Relaxed structures: Fm-3m LiCl(100) on Pnma LaBO3(101)

4 cells of LiCl(100) on 1 of LaBO3(101), with [001] along [010]; the film is strained by +0.5% and −0.9% in the plane and +0.4% along its normal. The learned potential PET-MAD placed the film on the substrate, for up to three pairs of terminations. DFT then relaxed up to 6 Å on each side of the interface, with the rest of the substrate held and the rest of the film rigid, and the same atoms of each slab alone.

The interface (16 B, 32 Cl, 16 La, 32 Li and 48 O atoms), relaxed in r2SCAN+rVV10:
144
Lattice="5.1083 0 0 0 10.0764 0 0 0 51.84" pbc="T T F"
O 5.049 9.9 6.748
O 2.606 9.908 6.754
B 3.83 0.333 7.092
La 1.274 1.937 7.218
O 0.097 4.09 7.554
O 2.449 4.072 7.581
O 3.836 1.513 7.846
B 1.275 4.732 7.813
La 1.276 8.255 7.867
O 3.832 7.54 8.421
O 1.282 5.943 8.486
La 3.829 5.213 9.244
B 3.832 8.566 9.322
O 1.279 1.774 9.505
O 2.65 9.143 9.73
O 5.015 9.141 9.729
B 1.279 2.987 10.178
La 3.833 1.369 10.268
O 0.093 3.537 10.571
O 2.465 3.531 10.584
O 2.644 6.494 11.399
O 5.018 6.494 11.399
B 3.831 7.037 11.828
La 1.278 8.622 11.756
O 0.091 0.855 12.242
O 2.463 0.855 12.242
La 1.277 4.754 12.542
O 3.831 8.205 12.546
B 1.277 1.437 12.625
O 3.831 4.145 13.236
O 1.277 2.506 13.483
B 3.831 5.214 14.094
La 3.831 1.897 14.177
O 1.277 8.523 14.172
O 2.645 5.797 14.476
O 5.018 5.797 14.476
B 1.277 9.69 14.891
La 3.831 8.074 14.979
O 0.091 0.17 15.312
O 2.463 0.17 15.312
O 2.645 3.136 16.152
O 5.018 3.136 16.152
La 1.277 5.308 16.485
B 3.831 3.692 16.573
O 0.091 7.585 16.988
O 2.463 7.585 16.988
La 1.277 1.408 17.287
O 3.831 4.859 17.292
B 1.277 8.168 17.37
O 3.831 0.799 17.981
O 1.277 9.237 18.228
B 3.831 1.868 18.839
O 1.277 5.177 18.918
La 3.831 8.628 18.922
O 2.645 2.451 19.222
O 5.018 2.451 19.222
La 3.819 4.748 19.709
B 1.277 6.341 19.654
O 0.094 6.897 20.075
O 2.464 6.88 20.085
O 5.029 9.854 20.819
O 2.66 9.82 21.013
La 1.277 1.936 21.207
B 3.87 0.319 21.306
O 0.06 4.281 21.674
O 2.421 4.204 21.778
O 3.901 1.529 21.965
B 1.232 4.807 22.143
La 1.251 8.119 22.163
O 3.806 7.399 22.893
O 1.238 5.827 23.056
La 3.768 5.121 23.628
O 1.455 1.643 23.653
B 3.814 8.539 23.668
O 4.944 9.311 23.706
O 2.668 9.008 24.249
La 3.829 1.276 24.317
B 1.31 2.859 24.314
O 0.046 3.355 24.405
O 2.442 3.43 24.838
Li 2.285 8.653 26.054
Cl 2.842 6.236 26.474
Li 2.528 3.726 26.75
Cl 2.738 1.135 27.14
Cl 0.142 8.795 27.073
Cl 0.13 3.683 27.378
Li 0.054 6.279 27.351
Li 0.288 1.167 27.604
Cl 0.153 6.258 29.741
Li 0.147 8.736 29.694
Li 2.735 1.151 29.839
Li 0.139 3.723 29.784
Cl 2.7 3.74 29.813
Cl 2.707 8.712 29.811
Cl 0.164 1.16 29.884
Li 2.703 6.249 29.941
Li 0.148 1.186 32.363
Cl 2.702 1.186 32.363
Cl 0.148 3.705 32.363
Li 2.702 3.705 32.363
Li 0.148 6.224 32.363
Cl 2.702 6.224 32.363
Cl 0.148 8.744 32.363
Li 2.702 8.744 32.363
Cl 0.148 1.186 34.913
Li 2.702 1.186 34.913
Li 0.148 3.705 34.913
Cl 2.702 3.705 34.913
Cl 0.148 6.224 34.913
Li 2.702 6.224 34.913
Li 0.148 8.744 34.913
Cl 2.702 8.744 34.913
Li 0.148 1.186 37.463
Cl 2.702 1.186 37.463
Cl 0.148 3.705 37.463
Li 2.702 3.705 37.463
Li 0.148 6.224 37.463
Cl 2.702 6.224 37.463
Cl 0.148 8.744 37.463
Li 2.702 8.744 37.463
Cl 0.148 1.186 40.013
Li 2.702 1.186 40.013
Li 0.148 3.705 40.013
Cl 2.702 3.705 40.013
Cl 0.148 6.224 40.013
Li 2.702 6.224 40.013
Li 0.148 8.744 40.013
Cl 2.702 8.744 40.013
Cl 2.701 1.185 42.535
Cl 0.147 3.704 42.535
Cl 2.701 6.223 42.535
Cl 0.147 8.742 42.535
Li 0.158 1.192 42.601
Li 2.712 3.711 42.601
Li 0.158 6.23 42.601
Li 2.712 8.749 42.601
Li 2.705 1.19 44.967
Li 0.151 3.709 44.967
Li 2.705 6.228 44.967
Li 0.151 8.747 44.967
Cl 0.151 1.186 45.144
Cl 2.705 3.705 45.144
Cl 0.151 6.224 45.144
Cl 2.705 8.743 45.144

The strained slab of Fm-3m LiCl(100) alone (32 Cl and 32 Li atoms), relaxed in r2SCAN+rVV10:
64
Lattice="5.1083 0 0 0 10.0764 0 0 0 32" pbc="T T F"
Cl 2.682 1.182 7.048
Cl 0.128 3.696 7.044
Cl 2.685 6.217 7.042
Cl 0.127 8.739 7.046
Li 0.126 1.182 7.23
Li 2.676 3.703 7.23
Li 0.101 6.215 7.228
Li 2.684 8.738 7.233
Li 2.681 1.187 9.577
Li 0.126 3.696 9.578
Li 2.683 6.222 9.576
Li 0.128 8.735 9.579
Cl 0.125 1.181 9.654
Cl 2.68 3.701 9.654
Cl 0.125 6.217 9.65
Cl 2.68 8.736 9.651
Li 0.124 1.182 12.177
Cl 2.678 1.182 12.177
Cl 0.124 3.701 12.177
Li 2.678 3.701 12.177
Li 0.124 6.22 12.177
Cl 2.678 6.22 12.177
Cl 0.124 8.739 12.177
Li 2.678 8.739 12.177
Cl 0.124 1.182 14.727
Li 2.678 1.182 14.727
Li 0.124 3.701 14.727
Cl 2.678 3.701 14.727
Cl 0.124 6.22 14.727
Li 2.678 6.22 14.727
Li 0.124 8.739 14.727
Cl 2.678 8.739 14.727
Li 0.124 1.182 17.277
Cl 2.678 1.182 17.277
Cl 0.124 3.701 17.277
Li 2.678 3.701 17.277
Li 0.124 6.22 17.277
Cl 2.678 6.22 17.277
Cl 0.124 8.739 17.277
Li 2.678 8.739 17.277
Cl 0.124 1.182 19.827
Li 2.678 1.182 19.827
Li 0.124 3.701 19.827
Cl 2.678 3.701 19.827
Cl 0.124 6.22 19.827
Li 2.678 6.22 19.827
Li 0.124 8.739 19.827
Cl 2.678 8.739 19.827
Cl 2.677 1.18 22.349
Cl 0.123 3.699 22.349
Cl 2.677 6.219 22.349
Cl 0.123 8.738 22.349
Li 0.134 1.187 22.415
Li 2.688 3.706 22.415
Li 0.134 6.225 22.415
Li 2.688 8.744 22.415
Li 2.681 1.185 24.782
Li 0.127 3.704 24.782
Li 2.681 6.223 24.782
Li 0.127 8.742 24.782
Cl 0.127 1.181 24.958
Cl 2.681 3.7 24.958
Cl 0.127 6.219 24.958
Cl 2.681 8.738 24.958
